Relaxed surfaces of NbN (P63/mmc)

Miller indices refer to the conventional cell with roughly a = 3.0 Å, c = 5.5 Å. A slab's termination, or an adsorbate's site, needn't be the most stable one. Unless it was free, the lattice is the bulk crystal's, which may come from another functional.

A (10-10) slab (12 N and 12 Nb atoms), relaxed in PBEsol:
24
Lattice="2.9588 0 0 0 5.5061 0 0 0 29.3002" pbc="T T F"
Nb 0 4.13 7.586
N 1.479 2.768 8.254
N 1.479 5.491 8.254
Nb 0 1.377 9.033
Nb 1.479 4.13 10.013
N 0 0.01 10.806
N 0 2.743 10.806
Nb 1.479 1.377 11.632
Nb 0 4.13 12.541
N 1.479 0.005 13.368
N 1.479 2.748 13.368
Nb 0 1.377 14.207
Nb 1.479 4.13 15.093
N 0 2.758 15.932
N 0 5.502 15.932
Nb 1.479 1.377 16.76
Nb 0 4.13 17.669
N 1.479 2.763 18.494
N 1.479 5.496 18.494
Nb 0 1.377 19.287
Nb 1.479 4.13 20.267
N 0 0.015 21.046
N 0 2.738 21.046
Nb 1.479 1.377 21.714

A (10-11) slab (28 N and 28 Nb atoms), relaxed in PBEsol:
56
Lattice="5.9176 0 0 1.4794 6.0731 0 0 0 31.042" pbc="T T F"
N 1.474 6.051 7.625
Nb 1.486 4.169 8.396
N 2.946 2.497 8.467
N 5.941 2.577 8.507
Nb 4.429 4.038 8.53
Nb 1.437 0.909 8.725
Nb 4.466 0.89 8.723
N 2.947 4.997 9.741
N 5.925 5.007 9.739
Nb 2.948 3.01 10.686
Nb 5.931 3.016 10.689
N 1.478 1.422 10.858
N 4.439 1.418 10.86
Nb 4.439 5.894 11.049
Nb 1.479 5.88 11.068
N 1.48 3.918 12.039
N 4.436 3.916 12.044
Nb 1.481 1.937 13.006
Nb 4.437 1.941 13.004
N 2.958 0.332 13.198
N 5.918 0.335 13.203
Nb 2.961 4.802 13.384
Nb 5.914 4.8 13.386
N 2.957 2.83 14.36
N 5.92 2.83 14.359
Nb 2.96 0.862 15.327
Nb 5.917 0.86 15.329
N 2.96 5.326 15.522
N 5.917 5.325 15.52
Nb 1.48 3.718 15.713
Nb 4.437 3.717 15.715
N 1.477 1.748 16.683
N 4.44 1.748 16.683
Nb 5.915 5.85 17.658
Nb 2.963 5.852 17.656
N 1.478 4.243 17.839
N 4.439 4.247 17.844
Nb 2.96 2.638 18.039
Nb 5.916 2.641 18.036
N 2.961 0.662 18.998
N 5.917 0.66 19.003
Nb 1.48 4.771 19.974
Nb 4.438 4.758 19.993
N 2.958 3.16 20.182
N 5.919 3.156 20.184
Nb 1.466 1.562 20.353
Nb 4.449 1.569 20.356
N 2.952 5.644 21.303
N 5.929 5.654 21.301
Nb 2.931 3.689 22.319
Nb 5.96 3.669 22.317
Nb 2.968 0.54 22.512
N 1.456 2.002 22.535
Nb 5.911 0.41 22.646
N 4.451 2.081 22.575
N 1.485 4.601 23.417

A (20-21) slab (36 N and 36 Nb atoms), relaxed in PBEsol:
72
Lattice="5.9176 0 0 1.4794 11.3064 0 0 0 26.0107" pbc="T T F"
N 1.479 11.295 7.645
Nb 1.484 4.128 7.676
Nb 4.432 4.129 7.674
N 2.959 2.613 7.989
N 5.917 2.689 8.01
Nb 1.448 1.109 8.546
Nb 4.469 1.109 8.546
N 2.959 5.325 8.621
N 5.916 5.331 8.611
Nb 1.48 9.632 8.789
Nb 4.438 9.556 8.938
N 2.937 8.074 9.228
N 5.94 8.076 9.228
Nb 1.479 6.545 9.676
Nb 4.438 6.536 9.67
N 2.945 10.719 9.939
N 5.931 10.719 9.939
Nb 2.959 3.609 10.034
Nb 5.917 3.616 10.038
N 1.476 2.088 10.515
N 4.441 2.089 10.516
Nb 2.958 0.565 11.02
Nb 5.918 0.559 11.048
N 1.483 4.797 11.108
N 4.435 4.797 11.111
Nb 2.948 8.98 11.277
Nb 5.928 8.98 11.275
N 1.48 7.46 11.74
N 4.438 7.46 11.74
Nb 2.961 5.941 12.22
Nb 5.916 5.94 12.225
N 1.479 10.139 12.403
N 4.439 10.135 12.412
Nb 1.477 3.049 12.503
Nb 4.441 3.048 12.503
N 2.959 1.515 12.998
N 5.918 1.525 13.013
Nb 2.962 11.297 13.508
Nb 5.915 11.298 13.507
N 2.96 4.208 13.607
N 5.916 4.211 13.599
Nb 1.478 8.405 13.79
Nb 4.44 8.407 13.786
N 2.958 6.887 14.271
N 5.918 6.887 14.271
Nb 1.49 5.367 14.734
Nb 4.427 5.366 14.736
N 2.956 9.549 14.902
N 5.921 9.549 14.9
Nb 2.959 2.481 14.963
Nb 5.918 2.475 14.99
N 1.483 0.952 15.495
N 4.435 0.951 15.495
Nb 1.48 10.738 15.977
Nb 4.439 10.73 15.973
N 1.493 3.627 16.072
N 4.424 3.627 16.072
Nb 2.959 7.801 16.335
Nb 5.917 7.811 16.341
N 1.501 6.272 16.783
N 4.416 6.271 16.782
Nb 5.918 4.79 17.072
Nb 2.959 4.714 17.222
N 1.479 9.021 17.39
N 4.44 9.015 17.4
Nb 1.511 1.931 17.465
Nb 4.407 1.931 17.465
N 2.959 0.351 18.001
N 5.917 0.427 18.022
Nb 2.954 10.218 18.335
Nb 5.924 10.217 18.337
N 2.96 3.051 18.366

A (20-23) slab (40 N and 40 Nb atoms), relaxed in PBEsol:
80
Lattice="5.9176 0 0 1.4794 13.4299 0 0 0 25.2855" pbc="T T F"
N 1.478 13.395 7.61
N 2.937 9.743 7.839
N 5.939 9.742 7.839
Nb 1.481 8.108 8.017
Nb 4.438 8.121 8.026
Nb 1.48 11.393 8.041
Nb 4.438 11.205 8.139
N 1.484 6.032 8.474
N 4.435 6.031 8.485
Nb 1.444 0.688 8.832
Nb 4.473 0.69 8.835
N 2.958 2.334 8.872
N 5.917 2.406 8.914
Nb 1.486 3.967 9.102
Nb 4.431 3.97 9.1
N 2.953 11.986 9.492
N 5.924 11.987 9.494
Nb 2.96 6.568 9.949
Nb 5.918 6.567 9.945
N 1.479 8.244 10.054
N 4.438 8.235 10.061
Nb 2.949 9.846 10.109
Nb 5.926 9.848 10.111
N 2.96 4.514 10.58
N 5.917 4.521 10.582
Nb 1.481 12.617 10.941
Nb 4.438 12.634 10.928
N 1.477 0.816 11.018
N 4.441 0.816 11.018
Nb 2.958 2.411 11.121
Nb 5.918 2.422 11.124
N 1.478 10.511 11.587
N 4.44 10.507 11.593
Nb 1.481 5.154 12.072
Nb 4.438 5.155 12.074
N 2.957 6.771 12.164
N 5.92 6.769 12.156
Nb 1.482 8.375 12.235
Nb 4.434 8.376 12.235
N 1.482 3.048 12.643
N 4.436 3.048 12.642
Nb 2.963 11.151 13.05
Nb 5.915 11.151 13.05
N 1.476 12.757 13.13
N 4.44 12.756 13.121
Nb 1.479 0.942 13.212
Nb 4.437 0.942 13.214
N 2.957 9.019 13.693
N 5.919 9.016 13.698
Nb 2.959 3.685 14.164
Nb 5.917 3.674 14.162
N 1.477 5.281 14.267
N 4.441 5.28 14.268
Nb 5.916 6.91 14.345
Nb 2.959 6.892 14.358
N 2.957 1.582 14.706
N 5.918 1.575 14.703
Nb 1.471 9.679 15.175
Nb 4.448 9.68 15.176
N 2.959 11.292 15.224
N 5.918 11.282 15.231
Nb 1.479 12.959 15.341
Nb 4.437 12.958 15.336
N 1.473 7.539 15.792
N 4.444 7.54 15.793
Nb 1.487 2.126 16.186
Nb 4.431 2.129 16.184
N 5.918 3.69 16.371
N 2.959 3.762 16.414
Nb 1.444 5.407 16.45
Nb 4.474 5.409 16.453
N 1.482 0.065 16.801
N 4.433 0.064 16.811
Nb 2.959 8.321 17.147
Nb 5.917 8.133 17.244
Nb 2.959 11.405 17.26
Nb 5.916 11.418 17.268
N 1.458 9.784 17.446
N 4.46 9.784 17.447
N 5.919 6.131 17.676
